Relaxed structures: amorphous Al0.9Ho0.1O1.5 on GaN

The learned potential PET-MAD made the insulator by melting and quenching. DFT then relaxed each cell, the stacks only partly.

A periodic stack with two interfaces, and hydrogen caps where the channel is cut (Al45Ga120H18Ho5N120O84), relaxed in r2SCAN:
392
Lattice="9.5674 5.5237 0 -9.5674 5.5237 0 0 0 46.3607" pbc="T T T"
Ga -4.798 2.776 0.017
Ga -1.615 2.771 0.005
Ga 0.1 5.353 0.01
Ga -1.635 8.277 0.039
Ga 1.613 2.714 0.091
Ga 6.381 5.53 0.068
Ga -0.004 11.042 0.101
Ga 1.591 8.271 0.248
N -4.699 4.638 0.546
N 0 7.29 0.54
N -7.939 4.603 0.649
N -3.22 7.359 0.609
N 3.19 7.371 0.644
N -0.05 1.833 0.677
N -3.21 1.861 0.656
N -1.557 4.582 0.695
N 1.729 4.569 0.683
N 4.838 4.597 0.677
N -6.336 7.321 0.655
N -1.578 10.114 0.691
Ga -3.188 1.844 2.601
Ga -0.013 1.849 2.615
Ga -7.963 4.619 2.626
Ga -4.766 4.617 2.551
Ga -1.598 4.598 2.61
Ga 1.622 4.6 2.602
Ga 4.787 4.594 2.586
Ga 7.967 4.605 2.621
Ga -0.015 7.345 2.598
Ga -6.36 7.363 2.581
Ga -3.213 7.362 2.561
Ga 3.203 7.35 2.612
N 0 0 3.237
N -4.784 2.762 3.237
N -1.595 2.762 3.237
N 1.595 2.762 3.237
N 4.784 2.762 3.237
N -6.378 5.524 3.237
N -3.189 5.524 3.237
N 0 5.524 3.237
N 3.189 5.524 3.237
N 6.378 5.524 3.237
N -1.595 8.286 3.237
N 1.595 8.286 3.237
Ga 0 0 5.194
Ga -4.784 2.762 5.194
Ga -1.595 2.762 5.194
Ga 1.595 2.762 5.194
Ga 4.784 2.762 5.194
Ga -6.378 5.524 5.194
Ga -3.189 5.524 5.194
Ga 0 5.524 5.194
Ga 3.189 5.524 5.194
Ga 6.378 5.524 5.194
Ga -1.595 8.286 5.194
Ga 1.595 8.286 5.194
N -3.189 1.841 5.834
N 0 1.841 5.834
N 3.189 1.841 5.834
N -7.973 4.603 5.834
N -4.784 4.603 5.834
N -1.595 4.603 5.834
N 1.595 4.603 5.834
N 4.784 4.603 5.834
N 7.973 4.603 5.834
N -3.189 7.365 5.834
N 0 7.365 5.834
N 3.189 7.365 5.834
Ga -3.189 1.841 7.792
Ga 0 1.841 7.792
Ga 3.189 1.841 7.792
Ga -7.973 4.603 7.792
Ga -4.784 4.603 7.792
Ga -1.595 4.603 7.792
Ga 1.595 4.603 7.792
Ga 4.784 4.603 7.792
Ga 7.973 4.603 7.792
Ga -3.189 7.365 7.792
Ga 0 7.365 7.792
Ga 3.189 7.365 7.792
N 0 0 8.432
N -4.784 2.762 8.432
N -1.595 2.762 8.432
N 1.595 2.762 8.432
N 4.784 2.762 8.432
N -6.378 5.524 8.432
N -3.189 5.524 8.432
N 0 5.524 8.432
N 3.189 5.524 8.432
N 6.378 5.524 8.432
N -1.595 8.286 8.432
N 1.595 8.286 8.432
Ga 0 0 10.389
Ga -4.784 2.762 10.389
Ga -1.595 2.762 10.389
Ga 1.595 2.762 10.389
Ga 4.784 2.762 10.389
Ga -6.378 5.524 10.389
Ga -3.189 5.524 10.389
Ga 0 5.524 10.389
Ga 3.189 5.524 10.389
Ga 6.378 5.524 10.389
Ga -1.595 8.286 10.389
Ga 1.595 8.286 10.389
N -3.189 1.841 11.029
N 0 1.841 11.029
N 3.189 1.841 11.029
N -7.973 4.603 11.029
N -4.784 4.603 11.029
N -1.595 4.603 11.029
N 1.595 4.603 11.029
N 4.784 4.603 11.029
N 7.973 4.603 11.029
N -3.189 7.365 11.029
N 0 7.365 11.029
N 3.189 7.365 11.029
H -3.189 1.841 12.049
H 0 1.841 12.049
H 3.189 1.841 12.049
H -7.973 4.603 12.049
H -1.595 4.603 12.049
H 4.784 4.603 12.049
H -3.189 7.365 12.049
H 0 7.365 12.049
H 3.189 7.365 12.049
H -3.189 1.841 16.009
H 0 1.841 16.009
H 3.189 1.841 16.009
H -7.973 4.603 16.009
H -1.595 4.603 16.009
H 4.784 4.603 16.009
H -3.189 7.365 16.009
H 0 7.365 16.009
H 3.189 7.365 16.009
N -3.189 1.841 17.029
N 0 1.841 17.029
N 3.189 1.841 17.029
N -7.973 4.603 17.029
N -4.784 4.603 17.029
N -1.595 4.603 17.029
N 1.595 4.603 17.029
N 4.784 4.603 17.029
N 7.973 4.603 17.029
N -3.189 7.365 17.029
N 0 7.365 17.029
N 3.189 7.365 17.029
Ga 0 0 17.669
Ga -4.784 2.762 17.669
Ga -1.595 2.762 17.669
Ga 1.595 2.762 17.669
Ga 4.784 2.762 17.669
Ga -6.378 5.524 17.669
Ga -3.189 5.524 17.669
Ga 0 5.524 17.669
Ga 3.189 5.524 17.669
Ga 6.378 5.524 17.669
Ga -1.595 8.286 17.669
Ga 1.595 8.286 17.669
N 0 0 19.626
N -4.784 2.762 19.626
N -1.595 2.762 19.626
N 1.595 2.762 19.626
N 4.784 2.762 19.626
N -6.378 5.524 19.626
N -3.189 5.524 19.626
N 0 5.524 19.626
N 3.189 5.524 19.626
N 6.378 5.524 19.626
N -1.595 8.286 19.626
N 1.595 8.286 19.626
Ga -3.189 1.841 20.266
Ga 0 1.841 20.266
Ga 3.189 1.841 20.266
Ga -7.973 4.603 20.266
Ga -4.784 4.603 20.266
Ga -1.595 4.603 20.266
Ga 1.595 4.603 20.266
Ga 4.784 4.603 20.266
Ga 7.973 4.603 20.266
Ga -3.189 7.365 20.266
Ga 0 7.365 20.266
Ga 3.189 7.365 20.266
N -3.189 1.841 22.223
N 0 1.841 22.223
N 3.189 1.841 22.223
N -7.973 4.603 22.223
N -4.784 4.603 22.223
N -1.595 4.603 22.223
N 1.595 4.603 22.223
N 4.784 4.603 22.223
N 7.973 4.603 22.223
N -3.189 7.365 22.223
N 0 7.365 22.223
N 3.189 7.365 22.223
Ga 0 0 22.863
Ga -4.784 2.762 22.863
Ga -1.595 2.762 22.863
Ga 1.595 2.762 22.863
Ga 4.784 2.762 22.863
Ga -6.378 5.524 22.863
Ga -3.189 5.524 22.863
Ga 0 5.524 22.863
Ga 3.189 5.524 22.863
Ga 6.378 5.524 22.863
Ga -1.595 8.286 22.863
Ga 1.595 8.286 22.863
N 0 0 24.82
N -4.784 2.762 24.82
N -1.595 2.762 24.82
N 1.595 2.762 24.82
N 4.784 2.762 24.82
N -6.378 5.524 24.82
N -3.189 5.524 24.82
N 0 5.524 24.82
N 3.189 5.524 24.82
N 6.378 5.524 24.82
N -1.595 8.286 24.82
N 1.595 8.286 24.82
Ga 1.588 4.612 25.447
Ga -6.376 7.364 25.449
Ga -3.194 7.36 25.445
Ga -0.009 1.855 25.464
Ga -4.793 4.601 25.478
Ga -1.585 4.599 25.49
Ga 4.795 4.6 25.474
Ga 7.954 4.604 25.467
Ga 0.007 7.371 25.484
Ga 3.18 7.391 25.485
Ga 6.379 7.361 25.478
Ga 1.592 10.122 25.46
N 3.18 1.848 27.39
N -0.012 1.892 27.41
N -8.011 4.626 27.388
N -4.833 4.615 27.447
N -1.579 4.607 27.446
N 1.587 4.644 27.38
N 4.784 4.585 27.437
N 7.904 4.605 27.411
N -3.225 7.338 27.372
N -0.01 7.402 27.427
N 3.144 7.443 27.442
N 6.36 7.355 27.393
Ga 3.196 5.577 27.931
Ga 1.591 2.8 27.969
Ga -6.443 5.54 28.035
Ga -3.199 5.496 28.005
Ga 9.504 5.554 27.95
Ga -4.787 8.259 28.031
Ga -1.636 8.282 28.009
Ga -1.626 2.743 28.141
Ga -4.778 2.772 28.09
Ga -0.002 5.572 28.095
Ga 6.355 5.546 28.15
Ga 1.532 8.352 28.174
O 9.382 5.578 29.748
O 2.019 3.094 29.784
O 3.273 5.699 29.787
O -1.871 7.978 29.79
O -1.837 2.671 29.928
O -3.208 5.414 29.877
O 0.435 5.721 29.89
O -6.89 5.822 29.881
O -4.772 7.769 29.918
O 4.972 8.171 29.911
O 6.146 5.607 30.013
O 1.244 8.777 29.991
Al 1.84 4.796 30.408
Al 3.135 1.904 30.542
Al 4.689 6.527 30.543
Al -3.193 7.098 30.513
Al -8.319 4.954 30.585
Al -2.919 3.789 30.756
Ho -0.182 7.578 31.341
Ho 7.987 5.719 31.432
O -1.555 4.454 31.933
O 2.25 4.564 32.033
O -8.941 5.392 32.147
O -3.981 3.976 32.203
O -2.628 6.97 32.198
O 3.078 1.864 32.251
O 4.382 6.536 32.261
O -1.544 9.309 32.465
O 1.327 7.074 32.578
Al -2.92 5.249 32.944
O -1.965 1.742 32.958
Al 2.741 6.178 32.992
Al -1.112 3.311 33.241
Al 2.18 3.416 33.397
Al -2.388 8.313 33.629
O 0.526 2.751 33.651
Al -5.855 6.521 33.691
Ho 5.495 7.854 33.711
O -4.174 6.154 33.924
O -6.854 5.155 34.143
Ho 0.585 0.461 34.273
O 2.713 4.926 34.296
O -2.227 4.258 34.351
O 3.227 7.398 34.5
O 3.188 2.466 34.564
O 5.974 3.881 34.567
O -1.447 7.374 34.813
Al 2.944 9.136 35.009
Al 4.386 3.42 35.42
O -4.838 3.703 35.498
O 8.471 4.959 35.575
O 6.094 6.72 35.582
O 1.229 9.063 35.616
Al 2.734 6.031 35.694
Al 0.069 7.588 35.75
Al 6.751 5.046 35.773
Ho -3.29 5.636 35.877
O 1.101 6.279 36.193
O -4.527 7.545 36.284
O 3.928 4.878 36.444
O 1.034 0.614 36.461
Al -3.98 2.557 36.764
Al 0.137 10.057 36.846
O 3.931 7.395 37.303
O -3.064 3.997 37.415
O 6.158 4.275 37.421
O -0.404 8.295 37.356
O 1.62 3.232 37.761
Al 4.865 5.636 37.797
Al -3.805 8.037 37.777
O -2.774 6.621 37.929
Al 0.86 1.376 38.018
O 6.159 6.874 38.113
O -6.228 4.634 38.474
Al 3.212 8.462 38.542
O -0.043 10.75 38.505
O -0.559 2.384 38.65
Al 0.304 3.953 38.727
Al -0.026 7.259 38.743
Al -2.661 5.029 38.835
O -0.679 5.429 38.893
O 1.808 7.37 38.899
O -5.252 7.861 38.896
Al 2.888 3.443 39.004
O 3.726 5.111 39.146
Al -2.12 1.771 39.191
Al -5.751 6.1 39.333
O 2.007 1.325 39.424
O -4.046 5.501 39.902
O -2.7 3.269 40.015
Al 2.872 6.433 40.014
O 1.494 4.088 40.102
O 4.047 7.802 40.109
Al -0.602 10.077 40.061
O 7.504 5.752 40.154
O -0.403 8.262 40.189
Al -4.109 2.915 41.001
Al -7.819 6.151 41.033
O 0.796 10.227 41.143
O -6.077 6.112 41.22
O 1.702 6.485 41.342
Al 6.453 5.428 41.591
Al -4.395 5.802 41.604
Al 1.192 4.853 41.661
Al 0.764 8.113 41.807
O 4.921 4.781 42.019
O 6.136 7.179 42.145
O -4.631 4.107 42.249
O 7.767 4.532 42.299
O -0.23 4.034 42.431
O -3.322 6.823 42.392
O 1.14 1.453 42.48
O 2.324 4.042 42.773
O -0.391 7.267 42.836
O 2.092 8.736 42.878
Al 1.061 3.047 43.44
Al -5.952 3.722 43.429
Al 3.985 4.362 43.42
Al -2.016 7.267 43.377
Al -1.214 4.433 43.856
Al -8.089 5.939 43.884
Al 6.194 7.413 43.874
Al 7.985 4.667 43.953
O -6.549 5.166 44.446
O -4.808 2.777 44.511
O -2.039 2.949 44.477
O 4.463 3.019 44.473
O 3.674 5.701 44.54
O -2.147 5.778 44.563
O 6.77 5.855 44.608
O -1.968 8.601 44.623
O 0.007 10.732 44.591
O 1.514 1.976 44.779
O 0.245 4.302 44.836
Ga 4.758 2.803 46.212
Ga -6.315 5.528 46.309
Ga 3.284 5.504 46.258
Ga -3.035 5.565 46.283

A periodic stack with two interfaces, and hydrogen caps where the channel is cut (Al45Ga120H18Ho5N120O84), relaxed in r2SCAN:
392
Lattice="9.5674 5.5237 0 -9.5674 5.5237 0 0 0 45.6986" pbc="T T T"
Ga -1.575 2.764 0.033
Ga 4.78 2.772 0.007
Ga 1.568 2.788 0.139
Ga -0.002 5.569 0.086
Ga -1.634 8.292 0.123
Ga 1.584 8.298 0.082
N -3.227 1.901 0.576
N -7.939 4.621 0.621
N -1.608 4.623 0.608
N 4.799 4.649 0.56
N 7.996 4.617 0.643
N -4.771 4.661 0.621
N -0.013 1.802 0.683
N 3.186 1.886 0.672
N 1.601 4.67 0.679
N -3.219 7.35 0.668
N -0.015 7.393 0.702
N 3.189 7.407 0.672
Ga -0.005 1.828 2.607
Ga -3.201 1.851 2.557
Ga -7.968 4.613 2.578
Ga -4.78 4.612 2.563
Ga -1.606 4.607 2.58
Ga 1.601 4.618 2.611
Ga 4.786 4.611 2.551
Ga 7.979 4.612 2.587
Ga -6.373 7.366 2.601
Ga -3.199 7.354 2.601
Ga 0.001 7.369 2.632
Ga 3.194 7.37 2.598
N 0 0 3.237
N -4.784 2.762 3.237
N -1.595 2.762 3.237
N 1.595 2.762 3.237
N 4.784 2.762 3.237
N -6.378 5.524 3.237
N -3.189 5.524 3.237
N 0 5.524 3.237
N 3.189 5.524 3.237
N 6.378 5.524 3.237
N -1.595 8.286 3.237
N 1.595 8.286 3.237
Ga 0 0 5.194
Ga -4.784 2.762 5.194
Ga -1.595 2.762 5.194
Ga 1.595 2.762 5.194
Ga 4.784 2.762 5.194
Ga -6.378 5.524 5.194
Ga -3.189 5.524 5.194
Ga 0 5.524 5.194
Ga 3.189 5.524 5.194
Ga 6.378 5.524 5.194
Ga -1.595 8.286 5.194
Ga 1.595 8.286 5.194
N -3.189 1.841 5.835
N 0 1.841 5.835
N 3.189 1.841 5.835
N -7.973 4.603 5.835
N -4.784 4.603 5.835
N -1.595 4.603 5.835
N 1.595 4.603 5.835
N 4.784 4.603 5.835
N 7.973 4.603 5.835
N -3.189 7.365 5.835
N 0 7.365 5.835
N 3.189 7.365 5.835
Ga -3.189 1.841 7.792
Ga 0 1.841 7.792
Ga 3.189 1.841 7.792
Ga -7.973 4.603 7.792
Ga -4.784 4.603 7.792
Ga -1.595 4.603 7.792
Ga 1.595 4.603 7.792
Ga 4.784 4.603 7.792
Ga 7.973 4.603 7.792
Ga -3.189 7.365 7.792
Ga 0 7.365 7.792
Ga 3.189 7.365 7.792
N 0 0 8.432
N -4.784 2.762 8.432
N -1.595 2.762 8.432
N 1.595 2.762 8.432
N 4.784 2.762 8.432
N -6.378 5.524 8.432
N -3.189 5.524 8.432
N 0 5.524 8.432
N 3.189 5.524 8.432
N 6.378 5.524 8.432
N -1.595 8.286 8.432
N 1.595 8.286 8.432
Ga 0 0 10.389
Ga -4.784 2.762 10.389
Ga -1.595 2.762 10.389
Ga 1.595 2.762 10.389
Ga 4.784 2.762 10.389
Ga -6.378 5.524 10.389
Ga -3.189 5.524 10.389
Ga 0 5.524 10.389
Ga 3.189 5.524 10.389
Ga 6.378 5.524 10.389
Ga -1.595 8.286 10.389
Ga 1.595 8.286 10.389
N -3.189 1.841 11.029
N 0 1.841 11.029
N 3.189 1.841 11.029
N -7.973 4.603 11.029
N -4.784 4.603 11.029
N -1.595 4.603 11.029
N 1.595 4.603 11.029
N 4.784 4.603 11.029
N 7.973 4.603 11.029
N -3.189 7.365 11.029
N 0 7.365 11.029
N 3.189 7.365 11.029
H -3.189 1.841 12.049
H 0 1.841 12.049
H 3.189 1.841 12.049
H -7.973 4.603 12.049
H -1.595 4.603 12.049
H 4.784 4.603 12.049
H -3.189 7.365 12.049
H 0 7.365 12.049
H 3.189 7.365 12.049
H -3.189 1.841 16.009
H 0 1.841 16.009
H 3.189 1.841 16.009
H -7.973 4.603 16.009
H -1.595 4.603 16.009
H 4.784 4.603 16.009
H -3.189 7.365 16.009
H 0 7.365 16.009
H 3.189 7.365 16.009
N -3.189 1.841 17.029
N 0 1.841 17.029
N 3.189 1.841 17.029
N -7.973 4.603 17.029
N -4.784 4.603 17.029
N -1.595 4.603 17.029
N 1.595 4.603 17.029
N 4.784 4.603 17.029
N 7.973 4.603 17.029
N -3.189 7.365 17.029
N 0 7.365 17.029
N 3.189 7.365 17.029
Ga 0 0 17.669
Ga -4.784 2.762 17.669
Ga -1.595 2.762 17.669
Ga 1.595 2.762 17.669
Ga 4.784 2.762 17.669
Ga -6.378 5.524 17.669
Ga -3.189 5.524 17.669
Ga 0 5.524 17.669
Ga 3.189 5.524 17.669
Ga 6.378 5.524 17.669
Ga -1.595 8.286 17.669
Ga 1.595 8.286 17.669
N 0 0 19.626
N -4.784 2.762 19.626
N -1.595 2.762 19.626
N 1.595 2.762 19.626
N 4.784 2.762 19.626
N -6.378 5.524 19.626
N -3.189 5.524 19.626
N 0 5.524 19.626
N 3.189 5.524 19.626
N 6.378 5.524 19.626
N -1.595 8.286 19.626
N 1.595 8.286 19.626
Ga -3.189 1.841 20.266
Ga 0 1.841 20.266
Ga 3.189 1.841 20.266
Ga -7.973 4.603 20.266
Ga -4.784 4.603 20.266
Ga -1.595 4.603 20.266
Ga 1.595 4.603 20.266
Ga 4.784 4.603 20.266
Ga 7.973 4.603 20.266
Ga -3.189 7.365 20.266
Ga 0 7.365 20.266
Ga 3.189 7.365 20.266
N -3.189 1.841 22.223
N 0 1.841 22.223
N 3.189 1.841 22.223
N -7.973 4.603 22.223
N -4.784 4.603 22.223
N -1.595 4.603 22.223
N 1.595 4.603 22.223
N 4.784 4.603 22.223
N 7.973 4.603 22.223
N -3.189 7.365 22.223
N 0 7.365 22.223
N 3.189 7.365 22.223
Ga 0 0 22.863
Ga -4.784 2.762 22.863
Ga -1.595 2.762 22.863
Ga 1.595 2.762 22.863
Ga 4.784 2.762 22.863
Ga -6.378 5.524 22.863
Ga -3.189 5.524 22.863
Ga 0 5.524 22.863
Ga 3.189 5.524 22.863
Ga 6.378 5.524 22.863
Ga -1.595 8.286 22.863
Ga 1.595 8.286 22.863
N 0 0 24.82
N -4.784 2.762 24.82
N -1.595 2.762 24.82
N 1.595 2.762 24.82
N 4.784 2.762 24.82
N -6.378 5.524 24.82
N -3.189 5.524 24.82
N 0 5.524 24.82
N 3.189 5.524 24.82
N 6.378 5.524 24.82
N -1.595 8.286 24.82
N 1.595 8.286 24.82
Ga -3.184 1.848 25.437
Ga 4.767 4.602 25.43
Ga 7.983 4.617 25.403
Ga -3.203 7.351 25.43
Ga -0.005 1.835 25.482
Ga -7.962 4.606 25.505
Ga -4.79 4.61 25.493
Ga -1.596 4.594 25.537
Ga 1.594 4.605 25.481
Ga 0.026 7.349 25.462
Ga -6.387 7.352 25.456
Ga 3.19 7.362 25.456
N -1.58 10.112 27.346
N -0.015 1.784 27.431
N -4.78 4.594 27.445
N 1.591 4.603 27.419
N 4.743 4.58 27.364
N -6.378 7.324 27.368
N -3.192 7.345 27.412
N 0.016 7.338 27.448
N 3.199 7.349 27.383
N 6.39 7.325 27.364
N -7.949 4.59 27.465
N -1.609 4.551 27.552
Ga -1.585 8.27 27.738
Ga 6.358 5.477 27.891
Ga 1.603 2.732 28.026
Ga 4.743 2.738 27.955
Ga 3.165 5.527 28.037
Ga 4.808 8.26 27.97
Ga -1.591 2.659 28.128
Ga 1.623 8.273 28.121
Ga 0.028 10.995 28.089
Ga -6.37 5.522 28.193
Ga -3.214 5.512 28.158
Ga 0.023 5.48 28.209
O 6.351 5.107 29.713
O 1.567 2.749 29.77
O 4.668 2.896 29.819
O 4.885 8.054 29.819
O -1.869 2.095 29.93
O 3.536 5.703 29.92
O -3.497 5.87 29.944
O 1.922 8.211 29.892
O -0.339 10.637 29.88
O 0.112 5.627 29.963
O -6.258 5.779 29.976
Al 4.807 4.561 30.429
Al 3.329 7.453 30.534
Al 7.716 5.839 30.645
Al -5.197 6.897 30.748
Al -3.311 2.476 30.942
Al 1.466 2.341 31.387
Al 0.258 5.362 31.645
Al -3.012 5.489 31.573
Al 0.299 10.162 31.564
O 0.862 0.764 31.906
O 6.524 6.55 31.899
O -3.514 3.837 32.027
O -1.461 10.162 32.026
O 3.197 2.151 32.12
O 4.991 4.356 32.146
O 0.686 3.709 32.182
O -1.416 5.845 32.196
O -4.043 6.826 32.248
O 3.671 7.848 32.192
O 1.496 6.162 32.681
O 1.346 9.267 32.69
Al 6.549 4.98 32.917
Al 4.757 2.815 33.089
Al -4.777 3.113 33.403
Al 2.139 7.699 33.355
Ho -7.371 5.789 33.523
O -5.447 4.75 33.843
O -3.208 8.779 33.864
Ho 1.891 4.143 33.99
Ho -1.868 7.013 34.01
O 1.463 2.121 34.5
O -3.351 2.934 34.585
O 3.874 3.227 34.601
O 6.561 5.628 34.574
O 3.613 7.713 34.573
O -0.51 5.129 34.757
Al -1.889 4 34.936
O 0.963 7.636 34.874
O -8.973 5.261 34.973
O -2.978 5.455 35.094
Al -4.669 5.11 35.349
O -1.333 8.616 35.389
Al 0.294 9.151 35.544
Al 0.335 1.433 35.579
O -1.163 2.431 35.55
Al 6.888 4.168 35.582
Al 6.894 6.968 35.686
Al 0.488 6.16 35.85
O 1.781 5.004 35.97
Al 4.121 2.71 36.271
O -5.377 6.465 36.284
Al 4.001 7.769 36.299
O -5.43 4.005 36.578
O 5.756 3.369 36.752
O 7.757 5.512 36.782
O 5.622 7.18 36.9
O 0.784 1.206 37.249
O -0.171 6.596 37.347
O 3.06 6.787 37.345
O 0.373 9.37 37.293
O 2.945 3.285 37.519
Al 2.575 5.12 37.533
Al -5.557 5.32 37.748
Al 9.279 5.398 37.793
Al -0.031 7.98 38.346
Al -3.388 8.974 38.509
Al 1.757 2.047 38.58
Al 5.601 6.705 38.622
O -6.671 6.17 38.82
O -4.255 5.366 38.854
O 5.392 4.975 38.978
O -1.75 8.424 39.114
O 0.089 2.636 39.29
O 2.661 5.271 39.317
O 9.338 5.453 39.528
O 4.369 7.649 39.542
O 1.256 8.014 39.465
O -4.585 8.104 39.456
O -2.67 1.878 39.679
Al 2.669 7.078 39.757
Al 3.842 3.963 39.912
Al -5.115 6.458 39.877
Al -0.99 1.386 40.234
O 2.423 2.776 40.169
Al 0.721 3.322 40.782
Al -4.003 2.4 40.872
Al -1.807 8.129 40.895
O 2.566 6.878 41.547
O 7.905 5.898 41.62
O -5.321 6.281 41.581
O -2.412 6.615 41.565
Ho 0.752 10.203 41.613
O 0.32 1.75 41.71
O -3.905 3.963 41.684
O -0.953 4.107 41.69
O 4.07 4.183 41.661
O -0.269 8.273 41.744
O 5.278 6.574 41.889
O -2.95 9.031 41.89
O 1.489 4.335 42.016
O 2.735 9.464 41.971
Al -2.478 4.919 42.086
Al 6.327 5.246 42.255
Al 2.938 5.348 42.277
Ho 3.047 2.284 42.642
Al -5.387 4.773 42.694
Al 2.882 7.911 42.987
Al -1.049 1.118 43.129
Al -3.192 7.517 43.052
Al 0.13 3.936 43.204
Al -0.149 7.358 43.272
O -3.265 5.626 43.678
O -9.431 5.489 43.764
O -1.189 2.752 43.895
O -5.364 3.219 43.882
O -0.086 5.629 43.876
O 6.939 5.741 43.886
O -6.285 5.871 43.854
O 3.148 6.038 43.868
O 1.327 8.091 43.925
O -4.643 8.168 43.863
O -1.675 7.88 44.012
O 1.489 3.027 44.051
Ga -4.845 2.843 45.633
Ga -3.197 5.541 45.596
Ga -6.365 5.584 45.646
Ga 6.425 5.569 45.638
Ga 0.048 11.017 45.628
Ga 3.182 5.595 45.66
